Relaxed point defects in Mg4CdS5 (R3m)

Each is one defect in a periodic cell, named by the atoms that it adds and removes. Nearby atoms may have rearranged, and its site needn't be the most stable one. Unless it was free, the lattice is the bulk crystal's, which may come from another functional.

S in place of one Mg atom (Cd7Mg27S36, charge +1, atomic moments summing to 0.7 μB), relaxed in r2SCAN:
70
Lattice="-8.0691 -6.9881 0 2.0173 -10.4821 0 0 -2.3294 16.4718" pbc="T T T"
Mg -3.984 -13.962 0.012
Mg -5.999 -10.482 0.035
Mg -3.995 -6.967 0.03
Mg 0.058 -6.942 0.023
S -0.028 -11.638 0.534
S -3.97 -11.644 0.793
S -1.955 -8.109 0.788
S -3.985 -4.634 0.791
S 0.031 -4.617 0.8
S -6.001 -14.961 0.857
S -5.869 -8.22 0.858
Mg -4.003 -11.619 3.248
Mg 0.083 -11.597 3.242
Mg -1.993 -8.139 3.247
Mg -3.996 -4.65 3.248
Mg -5.997 -15.103 3.27
Mg -5.997 -8.131 3.266
Mg 0.025 -4.651 3.258
S -6.015 -12.772 4.047
S -1.939 -12.773 3.958
S 0.042 -9.299 4.006
S -6.006 -5.801 4.049
S -1.99 -5.816 4.041
S 0.03 -2.307 4.01
S -3.987 -9.307 4.055
Mg -1.995 -12.804 6.431
Mg -4.021 -16.299 6.489
Mg -6.046 -12.794 6.487
Mg -4.025 -9.318 6.493
Mg 0.016 -9.313 6.465
Mg -2.023 -5.831 6.489
Mg -0.001 -2.32 6.47
S -4.014 -13.958 7.248
S -6.042 -17.466 7.282
S -6.057 -10.465 7.285
S -1.996 -10.487 7.253
S -4.038 -6.997 7.305
S 0.007 -6.986 7.27
S -2.013 -3.493 7.266
Mg -6.067 -17.465 9.725
Mg -4.048 -13.977 9.688
Mg -6.075 -10.486 9.719
Mg -2.025 -10.495 9.689
Mg -4.072 -7.02 9.745
Mg -0.026 -7.005 9.707
Mg -2.054 -3.513 9.709
S -2.05 -15.162 10.492
S -6.066 -15.134 10.496
S -0.008 -11.663 10.508
S -4.051 -11.647 10.471
S -2.038 -8.179 10.503
S -0.026 -4.665 10.507
S -6.107 -8.181 10.591
Cd -2.1 -15.177 13.01
Cd -6.08 -15.136 13.02
Cd -4.11 -11.659 12.983
Cd -0.193 -11.55 13.002
Cd -2.07 -8.223 13.026
Cd -0.036 -4.88 12.999
Cd -6.023 -8.145 13.112
S -4.101 -16.331 14.037
S -6.07 -12.825 14.045
S -2.097 -12.839 13.957
S -4.078 -9.369 14.046
S -0.015 -9.302 14.036
S -2.1 -5.878 13.963
S -0.249 -2.472 14.118
S 1.687 -12.983 16.184
Mg -2.144 -12.67 16.366
Mg -1.975 -5.966 16.37

S in place of one Mg atom (Cd7Mg27S36, charge -1, atomic moments summing to 0.6 μB), loosely relaxed in r2SCAN:
70
Lattice="-8.0691 -6.9881 0 2.0173 -10.4821 0 0 -2.3294 16.4718" pbc="T T T"
Mg -6.088 -10.505 0.04
Mg -4.046 -6.992 0.001
Mg -0.012 -6.958 0.02
Mg -2.036 -3.495 0.015
S -6.054 -15.169 0.734
S -4.005 -11.639 0.747
S -0.003 -11.637 0.792
S -6.055 -8.163 0.801
S -2.023 -8.151 0.792
S -4.062 -4.66 0.792
S -0.051 -4.644 0.848
Mg -6.032 -15.282 3.177
Mg -3.858 -11.587 3.191
Mg -2.025 -8.134 3.248
Mg -4.077 -4.649 3.245
Mg 0.025 -11.63 3.251
Mg -6.032 -8.169 3.257
Mg -0.056 -4.65 3.399
S -5.959 -12.833 3.51
S -1.959 -12.814 4.047
S -4.014 -9.324 4.042
S -0.008 -9.297 4.031
S -6.052 -5.851 4.047
S -2.098 -5.83 4.032
S 0.01 -2.289 4.036
S -6.706 -12.611 5.485
Mg -4.045 -16.252 6.538
Mg -2.041 -12.854 6.538
Mg -4.041 -9.331 6.523
Mg -0.022 -9.293 6.513
Mg -2.058 -5.818 6.503
Mg 0.036 -2.315 6.507
S -6.074 -17.446 7.277
S -3.97 -14.003 7.292
S -2.014 -10.504 7.281
S -6.048 -10.365 7.323
S -4.064 -6.998 7.283
S -0.184 -7.05 7.348
S -1.987 -3.482 7.275
Mg -6.03 -17.465 9.713
Mg -4.004 -13.981 9.658
Mg -6.029 -10.5 9.709
Mg -2.01 -10.483 9.722
Mg -4.015 -6.994 9.718
Mg 0.022 -6.989 9.73
Mg -1.995 -3.505 9.714
S -6.025 -15.143 10.525
S -1.987 -15.149 10.525
S -4.011 -11.657 10.535
S 0.02 -11.647 10.508
S -6.034 -8.155 10.522
S -2.005 -8.163 10.546
S 0.018 -4.662 10.536
Cd -6.044 -15.135 13.044
Cd -1.993 -15.145 13.044
Cd 0.02 -11.628 13.037
Cd -6.039 -8.15 13.041
Cd -4.043 -11.66 13.056
Cd -2.017 -8.164 13.068
Cd 0.009 -4.68 13.057
S -4.021 -16.303 14.009
S -1.996 -12.806 14
S -4.037 -9.329 14.036
S 0.013 -9.312 14.044
S -2.01 -5.834 14.047
S 0.01 -2.34 14.003
S -6.051 -12.824 14.063
Mg -4.039 -16.307 16.441
Mg -1.997 -12.793 16.429
Mg 0.002 -2.358 16.434

S in place of one Mg atom (Cd7Mg27S36, charge -3, atomic moments summing to 0.7 μB), relaxed in r2SCAN:
70
Lattice="-8.0691 -6.9881 0 2.0173 -10.4821 0 0 -2.3294 16.4718" pbc="T T T"
Mg -4.115 -13.878 0.014
Mg -6.058 -10.371 0.029
Mg 1.956 -10.303 0.022
Mg -4.158 -6.841 0.002
Mg -1.99 -3.322 0.009
Mg -2.038 -10.329 0.11
Mg -0.052 -6.919 0.063
S -6.101 -15.009 0.617
S -0.004 -4.555 0.728
S -4.02 -4.489 0.686
S -4.041 -11.542 0.756
S -0.018 -11.5 0.834
S -6.154 -8.043 0.764
S -2.173 -7.981 0.789
Mg 0.255 -4.738 3.208
Mg -3.756 -4.429 3.152
Mg -4.039 -11.659 3.259
Mg -6.484 -7.943 3.282
Mg -2.759 -7.805 3.267
Mg 0.101 -11.29 3.383
S -5.92 -12.908 3.962
S -1.939 -12.701 4.015
S -4.477 -9.404 3.988
S -5.149 -6.106 3.994
S -1.82 -5.676 3.978
S -0.143 -2.496 4.022
S -6.293 -16.557 4.154
S -1.099 -9.298 4.165
Mg -4.11 -16.405 6.18
Mg 0.243 -9.376 6.17
Mg -5.981 -12.88 6.321
Mg -3.893 -9.401 6.349
Mg -1.964 -12.873 6.433
Mg -1.956 -5.918 6.384
Mg 0.073 -2.426 6.431
S -3.985 -14.094 7.216
S -3.977 -7.071 7.243
S 0.089 -7.065 7.229
S -5.954 -10.568 7.269
S -1.907 -10.574 7.316
S -1.967 -3.585 7.286
S -5.957 -17.618 7.386
Mg -4.002 -14.033 9.64
Mg -3.987 -7.027 9.645
Mg 0.052 -7.04 9.639
Mg -5.989 -10.519 9.673
Mg -1.967 -10.523 9.704
Mg -1.974 -3.521 9.696
Mg -5.997 -17.526 9.764
S -6.013 -15.171 10.528
S -1.978 -15.17 10.496
S -3.988 -11.704 10.516
S -5.979 -8.198 10.536
S -1.972 -8.173 10.505
S 0.052 -4.699 10.477
S 0.038 -11.689 10.566
Cd -2.005 -15.062 13.04
Cd -2.041 -8.081 13.045
Cd 0.029 -4.62 13.013
Cd -6.071 -15.112 13.084
Cd -4.014 -11.614 13.062
Cd -0.001 -11.592 13.108
Cd -6.067 -8.096 13.07
S -4.01 -16.238 13.989
S -6.04 -12.767 14.019
S -4.05 -9.272 14.005
S -0.049 -9.253 14.021
S -1.999 -5.745 13.999
S 0 -2.312 14
S -2.012 -12.759 14.079

S in place of one Cd atom (Cd6Mg28S36, charge +4), loosely relaxed in r2SCAN:
70
Lattice="-8.0691 -6.9881 0 2.0173 -10.4821 0 0 -2.3294 16.4718" pbc="T T T"
Mg -1.969 -10.453 0.087
Mg -4.031 -6.992 0.062
Mg -2.074 -3.469 0.095
Mg -0.008 -0.056 0.101
Mg -4.077 -13.96 0.253
Mg -6.044 -10.528 0.259
Mg 0.045 -6.95 0.274
S -6.032 -8.188 0.74
S -1.986 -8.115 0.739
S -6.054 -15.18 0.779
S -0.006 -11.65 0.82
S -3.997 -11.633 0.767
S -4.078 -4.666 0.752
S -0.031 -4.624 0.778
Mg -6.056 -15.157 3.296
Mg -4.019 -11.645 3.285
Mg -0.018 -11.645 3.296
Mg -6.049 -8.149 3.255
Mg -2.008 -8.147 3.255
Mg -4.033 -4.675 3.267
Mg -0.006 -4.625 3.298
S -6.052 -12.811 3.992
S -2.029 -12.837 4.022
S -4.027 -9.311 3.974
S -0.005 -9.312 4.032
S -6.051 -5.828 4.015
S -2.002 -5.824 4.004
S 0.004 -2.299 4.024
Mg -6.051 -12.792 6.443
Mg -4.033 -9.314 6.417
Mg -1.99 -5.825 6.446
Mg -4.02 -16.316 6.457
Mg -2.036 -12.839 6.459
Mg -0.017 -9.319 6.47
Mg -0.005 -2.294 6.462
S -6.056 -10.464 7.234
S -2.03 -10.502 7.233
S -4.011 -6.988 7.233
S -2.011 -3.493 7.245
S -6.052 -17.42 7.333
S -4.076 -14.001 7.32
S 0.041 -6.997 7.32
Mg -6.051 -10.467 9.627
Mg -2.029 -10.491 9.622
Mg -4.016 -6.993 9.625
Mg -2.012 -3.494 9.637
Mg -6.063 -17.632 9.709
Mg -3.879 -13.912 9.696
Mg -0.135 -6.883 9.697
S -1.982 -15.166 10.512
S -0.034 -11.657 10.513
S -4.05 -11.631 10.476
S -2.019 -8.181 10.479
S -6.019 -8.146 10.483
S 0.012 -4.617 10.523
S -6.048 -15.139 10.962
Cd -3.787 -11.543 12.908
Cd -6.078 -8.4 12.921
Cd -2.234 -8.017 12.912
Cd -1.972 -14.964 12.976
Cd 0.129 -11.821 12.968
Cd -0.234 -4.683 12.982
S -6.05 -15.14 13.095
S -6.049 -13.223 13.743
S 0.354 -9.096 13.746
S -4.372 -16.115 13.756
S -4.038 -9.33 14.04
S -1.948 -12.72 14.07
S -2.157 -5.836 14.073
S 0.053 -2.432 14.082

S in place of one Cd atom (Cd6Mg28S36, charge +2), loosely relaxed in r2SCAN:
70
Lattice="-8.0691 -6.9881 0 2.0173 -10.4821 0 0 -2.3294 16.4718" pbc="T T T"
Mg -1.987 -10.462 0.043
Mg -4.037 -6.99 0.007
Mg -2.057 -3.48 0.044
Mg 0.002 -0.033 0.048
Mg -4.076 -13.952 0.144
Mg -6.053 -10.531 0.169
Mg 0.039 -6.959 0.17
S -6.036 -8.184 0.746
S -2 -8.123 0.742
S -4.073 -4.662 0.741
S -6.052 -15.171 0.798
S -4.003 -11.63 0.8
S 0.001 -11.649 0.79
S -0.034 -4.638 0.802
Mg -6.046 -8.158 3.242
Mg -2.021 -8.146 3.239
Mg -4.046 -4.658 3.233
Mg -6.056 -15.151 3.283
Mg -4.02 -11.641 3.284
Mg 0.003 -11.645 3.261
Mg -0.014 -4.651 3.285
S -6.051 -12.808 3.998
S -2.008 -12.82 4.009
S -4.028 -9.31 4.014
S -0.013 -9.315 4.007
S -6.049 -5.832 3.998
S -2.033 -5.82 3.999
S 0.008 -2.323 4.012
Mg -4.034 -16.309 6.452
Mg -6.049 -12.811 6.455
Mg -2.004 -12.812 6.458
Mg -4.032 -9.315 6.469
Mg -0.005 -9.313 6.459
Mg -2.031 -5.818 6.451
Mg 0.006 -2.334 6.461
S -6.053 -17.475 7.233
S -4.023 -13.975 7.229
S -0.009 -6.977 7.229
S -6.048 -10.485 7.268
S -2.015 -10.486 7.264
S -4.036 -6.987 7.267
S -2.009 -3.495 7.268
Mg -6.049 -17.439 9.657
Mg -4.052 -13.994 9.653
Mg -6.058 -10.472 9.693
Mg -2.017 -10.495 9.687
Mg -4.023 -6.982 9.691
Mg 0.022 -6.994 9.655
Mg -2.012 -3.493 9.692
S -6.053 -15.135 10.426
S -2.022 -15.133 10.506
S -4.045 -11.661 10.486
S 0.017 -11.636 10.505
S -1.998 -8.163 10.486
S -6.051 -8.132 10.493
S 0.004 -4.669 10.513
Cd -2.012 -15.023 12.989
Cd 0.11 -11.73 12.981
Cd -3.946 -11.64 12.956
Cd -6.071 -8.208 12.97
Cd -2.088 -8.107 12.957
Cd -0.135 -4.705 12.992
S -6.068 -15.13 13.333
S -4.244 -16.167 14.034
S -6.063 -13.097 14.04
S -1.964 -12.732 14.041
S -4.04 -9.335 14
S 0.252 -9.161 14.037
S -2.118 -5.848 14.039
S 0.057 -2.405 14.045

S in place of one Cd atom (Cd6Mg28S36, charge +1, atomic moments summing to 0.6 μB), loosely relaxed in r2SCAN:
70
Lattice="-8.0691 -6.9881 0 2.0173 -10.4821 0 0 -2.3294 16.4718" pbc="T T T"
Mg -2.002 -10.477 0.01
Mg -2.033 -3.489 0.007
Mg -0.001 -0.013 0.013
Mg -4.035 -13.973 0.066
Mg -6.051 -10.494 0.108
Mg 0.008 -6.978 0.104
S -6.048 -15.151 0.779
S -4.017 -11.643 0.785
S 0.003 -11.65 0.776
S -6.046 -8.156 0.772
S -2.018 -8.147 0.765
S -4.038 -4.67 0.762
S -0.015 -4.649 0.793
Mg 0.004 -11.645 3.24
Mg -6.049 -8.152 3.243
Mg -2.022 -8.153 3.239
Mg -4.038 -4.661 3.232
Mg -6.052 -15.144 3.251
Mg -4.027 -11.648 3.255
Mg -0.007 -4.657 3.261
S -6.051 -12.811 4.008
S -2.009 -12.815 4.008
S -4.033 -9.318 4.018
S -0.003 -9.315 4.009
S -6.05 -5.825 4.009
S -2.024 -5.825 4.01
S 0.005 -2.327 4.012
Mg -4.039 -16.303 6.463
Mg -6.052 -12.817 6.465
Mg -2.009 -12.809 6.459
Mg -4.034 -9.317 6.472
Mg 0.005 -9.313 6.464
Mg -2.025 -5.822 6.462
Mg 0.005 -2.332 6.463
S -6.051 -17.479 7.243
S -4.022 -13.971 7.236
S -0.009 -6.982 7.244
S -6.05 -10.486 7.261
S -2.012 -10.482 7.257
S -4.038 -6.987 7.26
S -2.012 -3.494 7.258
Mg -6.045 -17.412 9.689
Mg -4.077 -14.008 9.681
Mg -6.056 -10.479 9.7
Mg -2.014 -10.487 9.693
Mg -4.032 -6.982 9.697
Mg 0.047 -7.015 9.691
Mg -2.012 -3.491 9.693
S -6.048 -15.138 10.466
S -2.016 -15.131 10.485
S -4.036 -11.659 10.472
S 0.015 -11.639 10.488
S -2.01 -8.156 10.479
S -6.052 -8.145 10.483
S 0.001 -4.667 10.491
Cd -2.005 -15.064 12.986
Cd -3.991 -11.677 12.962
Cd 0.077 -11.679 12.984
Cd -6.064 -8.158 12.984
Cd -2.081 -8.135 12.972
Cd -0.081 -4.684 12.989
S -6.105 -15.117 13.619
S -4.076 -16.251 14.038
S -1.974 -12.756 14.017
S -4.054 -9.358 13.99
S -2.07 -5.847 14.014
S 0.035 -2.368 14.02
S -6.073 -12.918 14.06
S 0.078 -9.231 14.055
Mg -4.037 -9.323 16.459

Mg in place of one S atom (Cd7Mg29S34, charge +2), relaxed in r2SCAN:
70
Lattice="-8.0691 -6.9881 0 2.0173 -10.4821 0 0 -2.3294 16.4718" pbc="T T T"
S -6.026 -15.183 0.701
S -0.043 -11.655 0.694
S -4.161 -11.565 0.716
S -6.05 -8.322 0.718
S -1.988 -8.111 0.692
S -4.034 -4.667 0.7
S 0.151 -4.577 0.717
Mg -6.038 -10.487 2.162
Mg -6.122 -15.066 3.129
Mg 0.107 -11.624 3.123
Mg -2.043 -8.251 3.121
Mg -4.03 -4.661 3.145
Mg -3.759 -11.812 3.229
Mg -6.042 -7.847 3.228
Mg -0.264 -4.801 3.23
S -6.053 -12.654 3.839
S -4.159 -9.41 3.835
S 0.147 -2.396 3.845
S -4.082 -16.112 4.015
S -1.809 -12.868 4.023
S 0.001 -9.32 3.96
S -2.153 -5.964 4.016
Mg -6.047 -12.781 6.424
Mg -4.053 -9.336 6.42
Mg -0.01 -9.324 6.445
Mg 0.032 -2.328 6.432
Mg -4.05 -16.27 6.501
Mg -1.959 -12.824 6.511
Mg -2.038 -5.852 6.502
S -6.059 -17.474 7.219
S -4.028 -13.934 7.212
S -6.047 -10.479 7.216
S -2.036 -10.481 7.22
S -4.066 -7.014 7.211
S 0.023 -6.986 7.192
S -1.956 -3.515 7.24
Mg -6.063 -17.449 9.718
Mg -4.029 -13.966 9.692
Mg -6.049 -10.477 9.696
Mg -2.044 -10.499 9.719
Mg -4.037 -6.998 9.696
Mg 0.013 -7 9.677
Mg -1.975 -3.502 9.732
S -6.039 -15.105 10.512
S -1.996 -15.141 10.453
S -4.07 -11.663 10.524
S -0.003 -11.646 10.481
S -2.016 -8.165 10.457
S -6.064 -8.141 10.467
S 0.043 -4.69 10.514
Cd -1.918 -15.112 13.005
Cd -6.029 -14.681 13.049
Cd 0.02 -11.624 13.025
Cd -2.071 -8.289 13.001
Cd -6.107 -8.052 13.005
Cd 0.297 -4.865 13.045
Cd -4.43 -11.876 13.057
S -4.078 -16.158 13.927
S -2.132 -12.735 13.916
S -4.156 -9.443 13.921
S 0.125 -9.216 13.921
S -1.902 -5.9 13.924
S 0.027 -2.454 13.931
Mg -6.038 -12.82 15.706
Mg -4.046 -16.309 16.344
Mg -2.029 -12.761 16.333
Mg -4.028 -9.335 16.34
Mg 0.06 -9.321 16.341
Mg -2.012 -5.821 16.344
Mg -0.03 -2.374 16.349

Mg in place of one S atom (Cd7Mg29S34, charge +4), relaxed in r2SCAN:
70
Lattice="-8.0691 -6.9881 0 2.0173 -10.4821 0 0 -2.3294 16.4718" pbc="T T T"
S -6.031 -15.163 0.717
S -0.027 -11.648 0.718
S -1.997 -8.123 0.719
S -4.033 -4.656 0.72
S -4.153 -11.574 0.794
S -6.046 -8.288 0.791
S 0.126 -4.588 0.792
Mg -6.05 -10.496 2.503
Mg -6.128 -15.055 3.144
Mg 0.119 -11.612 3.143
Mg -2.05 -8.27 3.145
Mg -4.035 -4.662 3.162
Mg -3.738 -11.835 3.331
Mg -6.037 -7.812 3.319
Mg -0.31 -4.824 3.327
S -6.063 -12.654 3.89
S -4.165 -9.418 3.884
S 0.006 -9.312 3.932
S 0.147 -2.401 3.874
S -4.092 -16.071 4.024
S -1.769 -12.882 4.014
S -2.2 -6.001 4.027
Mg -4.053 -9.334 6.444
Mg 0.005 -9.311 6.39
Mg 0.031 -2.352 6.421
Mg -4.052 -16.257 6.49
Mg -6.054 -12.785 6.458
Mg -1.959 -12.824 6.474
Mg -2.065 -5.871 6.494
S -6.062 -17.495 7.141
S -2.009 -10.474 7.145
S -4.021 -13.925 7.195
S -6.048 -10.48 7.214
S -4.088 -7.016 7.21
S 0.007 -6.988 7.166
S -1.971 -3.522 7.182
Mg -6.08 -17.522 9.575
Mg -3.987 -13.993 9.633
Mg -1.976 -10.475 9.58
Mg -0.043 -7.012 9.61
Mg -2.017 -3.467 9.611
Mg -6.044 -10.427 9.654
Mg -4.049 -7 9.654
S -6.051 -15.152 10.32
S -1.982 -15.147 10.438
S -4.021 -11.643 10.359
S -2.033 -8.174 10.438
S 0.016 -4.667 10.371
S -0.004 -11.648 10.509
S -6.076 -8.122 10.464
Cd -6.064 -15.666 12.69
Cd -3.559 -11.397 12.724
Cd -0.447 -4.398 12.737
Cd -2.009 -15.171 12.942
Cd -2.056 -8.149 12.942
Cd -6.016 -8.113 12.965
Cd 0.022 -11.637 13.065
S -4.049 -16.231 13.984
S -2.04 -12.852 13.991
S -4.075 -9.358 13.991
S -7.994 -9.341 13.997
S -0.007 -9.245 13.985
S -1.979 -5.855 13.988
Mg -6.049 -12.806 16.194
Mg -4.046 -16.311 16.429
Mg -2.021 -12.767 16.435
Mg -4.012 -9.32 16.433
Mg 0.045 -9.329 16.429
Mg -2.02 -5.806 16.432
Mg -0.03 -2.355 16.437

Mg in place of one S atom (Cd7Mg29S34, charge -2), relaxed in r2SCAN:
70
Lattice="-8.0691 -6.9881 0 2.0173 -10.4821 0 0 -2.3294 16.4718" pbc="T T T"
Mg -6.033 -10.497 0.031
S -6.051 -15.179 0.774
S -3.987 -11.692 0.834
S 0.016 -11.697 0.81
S -1.996 -8.167 0.764
S -4.05 -4.709 0.794
S -0.013 -4.707 0.846
S -6.05 -8.082 0.965
Mg -6.043 -15.134 3.208
Mg 0.018 -11.651 3.237
Mg -2.014 -8.147 3.206
Mg -4.049 -4.66 3.226
Mg -4.027 -11.646 3.251
Mg -0.017 -4.676 3.262
Mg -6.053 -8.109 3.357
S -6.05 -12.81 4.044
S -2.006 -12.807 4.029
S 0.011 -9.309 4.013
S -4.039 -16.254 4.106
S -4.015 -9.311 4.059
S -2.043 -5.833 4.053
S -0.002 -2.344 4.066
Mg -4.036 -16.258 6.548
Mg -6.065 -12.786 6.504
Mg -2.044 -12.765 6.471
Mg -4.018 -9.294 6.51
Mg 0.036 -9.283 6.468
Mg -2.039 -5.803 6.508
Mg -0.02 -2.338 6.51
S -1.975 -10.435 7.242
S -2.073 -3.46 7.242
S -6.041 -17.476 7.256
S -4.036 -13.925 7.271
S -6.044 -10.446 7.256
S -4.043 -6.97 7.317
S -0.018 -6.966 7.252
Mg -6.025 -17.425 9.729
Mg -6.05 -10.437 9.745
Mg -1.982 -10.394 9.712
Mg -2.082 -3.403 9.712
Mg -4.078 -13.889 9.76
Mg -4.037 -6.941 9.792
Mg 0.026 -6.915 9.756
S -0.075 -4.54 10.295
S -6.054 -15.123 10.372
S -3.979 -11.533 10.38
S -2.047 -15.082 10.505
S 0.02 -11.57 10.508
S -6.042 -8.109 10.547
S -2.01 -8.093 10.535
Cd -0.185 -5.46 12.889
Cd -6.093 -14.132 13.006
Cd -3.902 -12.474 12.982
Cd -2.205 -15.104 13.087
Cd 0.312 -11.478 13.069
Cd -2.056 -8.379 13.111
Cd -6.017 -8.025 13.151
S -4.289 -16.2 14.006
S -1.605 -12.801 14.048
S -4.162 -9.62 13.976
S -7.936 -9.542 13.988
S 0.188 -9.138 13.975
S -2.393 -6.047 14.063
Mg -6.104 -11.288 14.231
Mg -4.033 -16.329 16.402
Mg -1.995 -12.838 16.43
Mg -4.052 -9.377 16.436
Mg 0.027 -9.324 16.39
Mg -2.013 -5.873 16.443
Mg 0.009 -2.386 16.441

Mg in place of one S atom (Cd7Mg29S34, charge -4), relaxed in r2SCAN:
70
Lattice="-8.0691 -6.9881 0 2.0173 -10.4821 0 0 -2.3294 16.4718" pbc="T T T"
Mg 1.994 -10.399 0.028
Mg -4.024 -6.9 0.055
S -0.038 -11.576 0.805
S -6.063 -8.093 0.844
S -6.05 -15.066 0.863
S -4.01 -11.631 0.887
S -2.031 -8.133 0.857
S -0.083 -4.662 0.871
S -4.03 -4.583 0.88
Mg -0.004 -11.624 3.214
Mg -6.054 -8.146 3.25
Mg -6.018 -15.094 3.263
Mg -4.035 -11.62 3.276
Mg -2.012 -8.145 3.265
Mg -0.027 -4.671 3.264
Mg -4.028 -4.623 3.288
S 0.038 -9.294 4.019
S -0.016 -2.332 4.032
S -6.056 -12.778 4.092
S -2.01 -12.769 4.062
S -4.028 -9.292 4.091
S -6.037 -5.82 4.062
S -2.036 -5.828 4.11
Mg -4.017 -16.363 6.508
Mg -2.064 -12.755 6.509
Mg 0.102 -9.299 6.462
Mg -0.014 -2.398 6.488
Mg -6.052 -12.799 6.57
Mg -4.005 -9.329 6.555
Mg -2.004 -5.826 6.572
S -6.02 -17.557 7.224
S -4.025 -14.038 7.168
S -6.04 -10.455 7.247
S -1.908 -10.416 7.204
S -2.097 -3.465 7.215
S -4.016 -7.005 7.328
S 0.007 -7.016 7.259
Mg -6.008 -17.563 9.724
Mg -4.049 -14.097 9.685
Mg -1.876 -10.449 9.712
Mg -2.099 -3.476 9.71
Mg -3.996 -7.025 9.816
Mg 0.06 -7.046 9.837
S -3.872 -11.702 9.886
Mg -6.003 -10.568 9.863
S -0.076 -4.642 10.027
S -6.02 -15.282 10.257
S -2.018 -15.185 10.51
S 0.046 -11.682 10.547
S -6.002 -8.207 10.515
S -2.004 -8.187 10.568
Cd -4.627 -12.315 12.416
Cd 0.342 -5.514 12.628
Cd -6.009 -8.088 13.105
Cd -2.198 -15.04 13.16
Cd -0.004 -11.698 13.21
Cd -1.904 -8.039 13.231
Cd -6.018 -14.355 13.71
S -2.162 -12.664 13.957
S -2.131 -5.66 14.025
S -4.17 -16.317 14.056
S 0.071 -9.351 14.069
S -4.009 -9.288 14.149
S 0.06 -2.351 14.119
Mg -6.025 -10.935 14.23
Mg -6.083 -12.977 16.259
Mg -4.03 -16.257 16.434
Mg -2.08 -12.762 16.351
Mg -0.024 -9.297 16.438
Mg -2.028 -5.756 16.404

Mg in place of one S atom (Cd7Mg29S34, charge +3, atomic moments summing to 0.3 μB), relaxed in r2SCAN:
70
Lattice="-8.0691 -6.9881 0 2.0173 -10.4821 0 0 -2.3294 16.4718" pbc="T T T"
S -6.029 -15.167 0.721
S -0.031 -11.654 0.719
S -4.166 -11.564 0.749
S -1.997 -8.119 0.717
S -4.034 -4.658 0.737
S 0.148 -4.576 0.749
S -6.052 -8.313 0.755
Mg -6.046 -10.484 2.248
Mg -6.127 -15.057 3.148
Mg 0.113 -11.621 3.146
Mg -2.05 -8.26 3.144
Mg -4.034 -4.659 3.178
Mg -3.761 -11.815 3.264
Mg -6.042 -7.838 3.267
Mg -0.277 -4.811 3.263
S -6.059 -12.65 3.855
S -4.165 -9.411 3.854
S 0.148 -2.402 3.851
S -4.091 -16.1 4.025
S -1.803 -12.864 4.024
S 0.001 -9.317 3.957
S -2.167 -5.977 4.024
Mg -6.051 -12.781 6.422
Mg -4.058 -9.338 6.417
Mg -0.004 -9.317 6.422
Mg 0.032 -2.345 6.41
Mg -4.053 -16.267 6.494
Mg -1.963 -12.822 6.492
Mg -2.047 -5.86 6.493
S -6.062 -17.491 7.177
S -4.028 -13.93 7.203
S -6.049 -10.482 7.214
S -2.027 -10.475 7.185
S -4.074 -7.018 7.202
S 0.018 -6.984 7.183
S -1.964 -3.517 7.209
Mg -6.072 -17.494 9.634
Mg -2.009 -10.484 9.645
Mg -0.014 -7.001 9.641
Mg -4.005 -13.978 9.655
Mg -6.047 -10.453 9.667
Mg -4.043 -7.001 9.659
Mg -1.994 -3.484 9.664
S -6.044 -15.134 10.404
S -1.99 -15.147 10.436
S -4.044 -11.653 10.442
S -2.023 -8.165 10.441
S 0.031 -4.676 10.447
S -0.004 -11.648 10.488
S -6.067 -8.134 10.458
Cd -6.05 -15.293 12.868
Cd -3.915 -11.588 12.911
Cd -0.134 -4.588 12.913
Cd -1.962 -15.151 12.955
Cd 0.019 -11.636 13.03
Cd -2.064 -8.205 12.956
Cd -6.054 -8.086 12.971
S -4.028 -16.218 13.977
S -2.041 -12.825 13.978
S -4.104 -9.354 13.984
S 0.012 -9.259 13.977
S -1.968 -5.885 13.978
S 0.052 -2.354 13.986
Mg -6.044 -12.806 15.814
Mg -4.043 -16.301 16.417
Mg -2.03 -12.771 16.415
Mg -4.031 -9.326 16.422
Mg 0.048 -9.317 16.415
Mg -2.011 -5.819 16.416
Mg -0.023 -2.363 16.421

Mg in place of one S atom (Cd7Mg29S34, charge +1, atomic moments summing to 0.5 μB), relaxed in r2SCAN:
70
Lattice="-8.0691 -6.9881 0 2.0173 -10.4821 0 0 -2.3294 16.4718" pbc="T T T"
S -6.037 -15.167 0.707
S -0.051 -11.658 0.704
S -4.176 -11.554 0.683
S -6.064 -8.286 0.741
S -1.981 -8.105 0.683
S -4.049 -4.687 0.713
S 0.109 -4.585 0.749
Mg -6.049 -10.484 2.066
Mg -6.12 -15.061 3.126
Mg 0.105 -11.625 3.125
Mg -2.044 -8.245 3.111
Mg -4.033 -4.669 3.147
Mg -3.765 -11.806 3.179
Mg -6.044 -7.859 3.226
Mg -0.258 -4.803 3.233
S -6.048 -12.654 3.842
S -4.155 -9.411 3.836
S 0.139 -2.397 3.862
S -4.086 -16.122 4.023
S -1.822 -12.866 4.017
S 0.001 -9.313 3.967
S -2.152 -5.963 4.036
Mg -6.049 -12.778 6.422
Mg -4.065 -9.346 6.421
Mg 0.026 -2.338 6.439
Mg -4.049 -16.273 6.503
Mg -1.955 -12.822 6.507
Mg -0.004 -9.306 6.451
Mg -2.041 -5.853 6.522
S -6.058 -17.479 7.207
S -4.025 -13.933 7.194
S -6.057 -10.485 7.24
S -2.03 -10.473 7.197
S -4.07 -7.022 7.219
S 0.023 -6.973 7.223
S -1.961 -3.516 7.265
Mg -6.052 -17.453 9.713
Mg -4.032 -13.957 9.679
Mg -6.069 -10.504 9.744
Mg -2.038 -10.488 9.7
Mg -4.043 -7.003 9.715
Mg 0.018 -6.976 9.736
Mg -1.957 -3.507 9.783
S -2.004 -15.137 10.438
S -6.03 -15.123 10.468
S -4.044 -11.653 10.476
S 0.001 -11.629 10.458
S -6.062 -8.156 10.466
S -2.018 -8.165 10.461
S 0.032 -4.689 10.631
Cd -1.96 -15.091 13.007
Cd -5.838 -14.6 13.026
Cd -4.369 -12.099 13.031
Cd 0.073 -11.483 13.012
Cd -2.086 -8.327 13.022
Cd -6.039 -8.145 13.024
Cd 0.222 -4.854 13.271
S -4.029 -16.268 13.926
S -1.986 -12.714 13.899
S -4.128 -9.597 13.899
S 0.193 -9.087 13.897
S -2.047 -5.95 13.933
S -0.012 -2.35 13.937
Mg -6.218 -12.719 15.546
Mg -4.049 -16.308 16.329
Mg -2.031 -12.758 16.303
Mg -4.033 -9.35 16.309
Mg 0.064 -9.303 16.305
Mg -2.036 -5.826 16.337
Mg -0.045 -2.36 16.338
